Relaxed structures: Pnma NiGe(001) on Pna21 CdP2(100)

3 cells of NiGe(001) on 2 of CdP2(100), with [100] along [010]; the film is strained by +1.6% and +0.6% in the plane and −1.6% along its normal. The learned potential PET-MAD placed the film on the substrate, for up to three pairs of terminations. DFT then relaxed up to 6 Å on each side of the interface, with the rest of the substrate held and the rest of the film rigid, and the same atoms of each slab alone.

The interface (16 Cd, 24 Ge, 24 Ni and 32 P atoms), relaxed in r2SCAN+rVV10:
96
Lattice="0 5.4024 0 -10.3401 0 0 0 0 43.2" pbc="T T F"
P -5.818 2.498 6.99
P -0.648 2.498 6.99
Cd -7.545 0.645 7.275
Cd -2.375 0.645 7.275
P -6.929 3.843 8.282
P -1.759 3.843 8.282
P -9.63 1.497 8.434
P -4.46 1.497 8.434
P -8.552 3.017 9.54
P -3.382 3.017 9.54
Cd -10.326 4.845 9.881
Cd -5.156 4.845 9.881
Cd -7.752 2.16 11.774
Cd -2.582 2.16 11.774
P -5.965 0.318 12.109
P -0.795 0.318 12.109
P -6.983 4.176 13.232
P -1.813 4.176 13.232
P -9.568 1.226 13.357
P -4.398 1.226 13.357
P -8.55 5.085 14.48
P -3.38 5.085 14.48
Cd -10.337 3.242 14.816
Cd -5.167 3.242 14.816
Cd -7.752 0.541 16.733
Cd -2.582 0.541 16.733
P -5.965 2.384 17.069
P -0.795 2.384 17.069
P -6.983 3.927 18.192
P -1.813 3.927 18.192
P -9.568 1.475 18.317
P -4.398 1.475 18.317
P -8.55 3.019 19.44
P -3.38 3.019 19.44
Cd -10.337 4.861 19.775
Cd -5.167 4.861 19.775
Cd -2.471 2.101 21.606
Cd -7.823 2.119 21.718
P -6.039 0.281 21.959
P -0.693 0.309 22.108
P -4.423 1.291 23.051
P -6.878 4.061 23.107
P -1.925 4.214 23.093
P -9.457 1.083 23.469
P -3.41 5.288 24.329
P -8.492 4.748 24.439
Cd -5.054 3.209 24.728
Cd -0.352 3.342 24.852
Ge -6.064 1.106 26.126
Ge -2.566 1.303 26.052
Ge -9.461 1.313 26.273
Ni -4.238 5.029 26.553
Ni -7.849 5.085 26.58
Ni -0.809 5.121 26.873
Ni -4.351 2.323 27.238
Ni -0.903 2.362 27.304
Ni -7.659 2.318 27.365
Ge -6.037 4.001 27.787
Ge -2.593 3.973 27.848
Ge -9.434 3.904 27.873
Ge -4.296 0.631 28.828
Ge -7.729 0.622 28.9
Ge -0.864 0.679 28.994
Ni -5.987 2.286 29.449
Ni -9.464 2.269 29.513
Ni -2.596 2.292 29.478
Ni -5.997 4.966 30.116
Ni -2.612 4.975 30.142
Ni -9.45 4.957 30.159
Ge -7.715 3.328 30.734
Ge -4.303 3.33 30.745
Ge -0.861 3.334 30.739
Ge -9.466 1.26 31.739
Ge -6.019 1.26 31.739
Ge -2.572 1.26 31.739
Ni -7.74 5.028 32.34
Ni -4.293 5.028 32.34
Ni -0.847 5.028 32.34
Ni -7.742 2.298 33.005
Ni -4.295 2.298 33.005
Ni -0.848 2.298 33.005
Ge -9.463 3.917 33.525
Ge -6.016 3.917 33.525
Ge -2.569 3.917 33.525
Ge -7.74 0.631 34.665
Ge -4.293 0.631 34.665
Ge -0.847 0.631 34.665
Ni -9.464 2.232 35.143
Ni -6.017 2.232 35.143
Ni -2.57 2.232 35.143
Ni -9.464 4.847 35.728
Ni -6.017 4.847 35.728
Ni -2.57 4.847 35.728
Ge -7.738 3.342 36.241
Ge -4.292 3.342 36.241
Ge -0.845 3.342 36.241

The strained slab of Pnma NiGe(001) alone (24 Ge and 24 Ni atoms), relaxed in r2SCAN+rVV10:
48
Lattice="0 5.4024 0 -10.3401 0 0 0 0 23.04" pbc="T T F"
Ge -9.451 1.282 6.415
Ge -6.005 1.272 6.412
Ge -2.558 1.294 6.417
Ni -7.732 5.148 7.052
Ni -4.272 5.149 7.053
Ni -0.84 5.15 7.055
Ni -7.723 2.311 7.618
Ni -4.291 2.311 7.621
Ni -0.83 2.31 7.623
Ge -9.452 3.935 8.066
Ge -6.004 3.941 8.066
Ge -2.558 3.928 8.066
Ge -7.728 0.645 9.221
Ge -4.282 0.645 9.222
Ge -0.834 0.645 9.224
Ni -9.449 2.281 9.763
Ni -6.006 2.282 9.763
Ni -2.559 2.279 9.764
Ni -9.451 4.949 10.432
Ni -6.005 4.949 10.432
Ni -2.558 4.949 10.433
Ge -7.728 3.319 11.017
Ge -4.282 3.318 11.017
Ge -0.834 3.318 11.016
Ge -9.453 1.244 12.023
Ge -6.006 1.244 12.023
Ge -2.559 1.244 12.023
Ni -7.727 5.013 12.623
Ni -4.281 5.013 12.623
Ni -0.834 5.013 12.623
Ni -7.729 2.283 13.289
Ni -4.282 2.283 13.289
Ni -0.835 2.283 13.289
Ge -9.45 3.902 13.809
Ge -6.003 3.902 13.809
Ge -2.557 3.902 13.809
Ge -7.727 0.616 14.948
Ge -4.28 0.616 14.948
Ge -0.834 0.616 14.948
Ni -9.451 2.217 15.426
Ni -6.004 2.217 15.426
Ni -2.558 2.217 15.426
Ni -9.451 4.832 16.011
Ni -6.004 4.832 16.011
Ni -2.557 4.832 16.011
Ge -7.725 3.327 16.524
Ge -4.279 3.327 16.524
Ge -0.832 3.327 16.524
